Relaxed crystal structures

CsSb2F7 (C2/c), relaxed in PBE:
{"group": "C2/c", "cell": {"a": 20.069, "b": 6.91, "c": 5.894, "beta": 87.17}, "sites": [["Cs", "4c", 0.25, 0.25, 0], ["Sb", "8f", 0.0854, 0.2331, 0.5568], ["F", "4e", 0, 0.9184, 0.25], ["F", "8f", 0.0776, 0.3961, 0.8333], ["F", "8f", 0.1335, 0.028, 0.7244], ["F", "8f", 0.1793, 0.34, 0.5102]]}

K2SbF5 (Cmcm), relaxed in PBE:
{"group": "Cmcm", "cell": {"a": 6.432, "b": 14.394, "c": 6.633}, "sites": [["Sb", "4c", 0, 0.0962, 0.25], ["K", "4c", 0, 0.7512, 0.25], ["K", "4c", 0, 0.4218, 0.25], ["F", "4c", 0, 0.2344, 0.25], ["F", "16h", 0.2327, 0.122, 0.03]]}

Rb2SbF5 (Cmcm), relaxed in PBE:
{"group": "Cmcm", "cell": {"a": 6.596, "b": 14.678, "c": 6.896}, "sites": [["Sb", "4c", 0, 0.0961, 0.25], ["Rb", "4c", 0, 0.7535, 0.25], ["Rb", "4c", 0, 0.4308, 0.25], ["F", "4c", 0, 0.2318, 0.25], ["F", "16h", 0.2282, 0.1197, 0.0378]]}

LiSbF6 (R-3), relaxed in PBE:
{"group": "R-3", "cell": {"a": 5.432, "c": 13.817}, "sites": [["Sb", "3a", 0, 0, 0], ["Li", "3b", 0, 0, 0.5], ["F", "18f", 0.0764, 0.3192, 0.0801]]}

KSb(BF4)F3 (P3), relaxed in PBE:
{"group": "P3", "cell": {"a": 5.772, "c": 7.179}, "sites": [["K", "1a", 0, 0, 0], ["Sb", "1b", "1/3", "2/3", 0.4313], ["B", "1c", "2/3", "1/3", 0.7313], ["F", "1c", "2/3", "1/3", 0.5347], ["F", "3d", 0.6577, 0.5606, -0.2034], ["F", "3d", 0.1334, 0.7811, 0.2778]]}

KSb(BF4)F3 (P63), relaxed in PBE:
{"group": "P6_3", "cell": {"a": 5.433, "c": 15.039}, "sites": [["K", "2b", "1/3", "2/3", 0], ["Sb", "2a", 0, 0, 0.1963], ["B", "2b", "2/3", "1/3", 0.8621], ["F", "2b", "2/3", "1/3", 0.7675], ["F", "6c", 0.6873, 0.5889, 0.8926], ["F", "6c", 0.3062, 0.2743, 0.1217]]}

NaSb(BF4)F3 (Pmn21), relaxed in PBE:
{"group": "Pmn2_1", "cell": {"a": 5.737, "b": 7.91, "c": 8.585}, "sites": [["Na", "2a", 0, 0.2558, 0], ["Sb", "2a", 0, 0.7564, 0.1672], ["B", "2a", 0, 0.9373, 0.6947], ["F", "2a", 0, 0.0877, 0.6049], ["F", "2a", 0, 0.9803, 0.8557], ["F", "4b", 0.2028, 0.8432, 0.6603], ["F", "2a", 0, 0.5462, 0.0513], ["F", "4b", 0.2348, 0.6715, 0.3098]]}

LiSb(BF4)F3 (Pmn21), relaxed in PBE:
{"group": "Pmn2_1", "cell": {"a": 5.312, "b": 7.555, "c": 8.217}, "sites": [["Li", "2a", 0, 0.3261, 0], ["Sb", "2a", 0, 0.792, 0.1743], ["B", "2a", 0, 0.8633, 0.681], ["F", "2a", 0, 0.0178, 0.5811], ["F", "2a", 0, 0.9174, 0.8458], ["F", "4b", 0.2197, 0.7642, 0.6483], ["F", "2a", 0, 0.5795, 0.0395], ["F", "4b", 0.254, 0.6864, 0.3145]]}

RbSb(BF4)F3 (R3m), relaxed in PBE:
{"group": "R3m", "cell": {"a": 5.839, "c": 20.857}, "sites": [["Rb", "3a", 0, 0, 0], ["Sb", "3a", 0, 0, 0.7852], ["B", "3a", 0, 0, 0.2097], ["F", "3a", 0, 0, 0.1412], ["F", "9b", -0.1323, 0.1323, 0.2313], ["F", "9b", -0.1561, 0.1561, 0.7307]]}

NaSb(BF4)F3 (P1), relaxed in PBE:
{"group": "P1", "cell": {"a": 5.565, "b": 8.068, "c": 8.7, "alpha": 90.05, "beta": 87.39, "gamma": 91.09}, "sites": [["Na", "1a", 0, 0.2558, 0], ["Na", "1a", 0.4675, 0.8121, 0.5157], ["Sb", "1a", -0.012, 0.7492, 0.1791], ["Sb", "1a", 0.5321, 0.325, 0.6617], ["B", "1a", -0.0121, 0.9856, 0.6949], ["B", "1a", 0.4905, 0.067, 0.1903], ["F", "1a", 1.1141, 0.1163, 0.6154], ["F", "1a", 0.0015, 1.0071, 0.8551], ["F", "1a", 0.0877, 0.8342, 0.6486], ["F", "1a", 0.7396, 0.9891, 0.657], ["F", "1a", -0.0214, 0.5229, 0.1008], ["F", "1a", 0.2439, 0.6966, 0.315], ["F", "1a", 0.7605, 0.6937, 0.3479], ["F", "1a", 0.5504, 0.9189, 0.11], ["F", "1a", 0.5194, 0.0429, 0.3496], ["F", "1a", 0.6419, 0.1979, 0.1367], ["F", "1a", 0.2455, 0.1028, 0.1666], ["F", "1a", 0.4763, 0.5623, 0.6432], ["F", "1a", 0.8192, 0.3673, 0.7764], ["F", "1a", 0.3484, 0.3169, 0.8561]]}

KSb(BF4)F3 (Pmn21), relaxed in PBE:
{"group": "Pmn2_1", "cell": {"a": 6.085, "b": 8.419, "c": 8.521}, "sites": [["K", "2a", 0, 0.304, 0], ["Sb", "2a", 0, 0.794, 0.1409], ["B", "2a", 0, 0.9333, 0.6935], ["F", "2a", 0, 0.0676, 0.594], ["F", "2a", 0, 0.9853, 0.8532], ["F", "4b", 0.1908, 0.8423, 0.6656], ["F", "2a", 0, 0.6263, -0.0148], ["F", "4b", 0.2222, 0.6807, 0.2614]]}
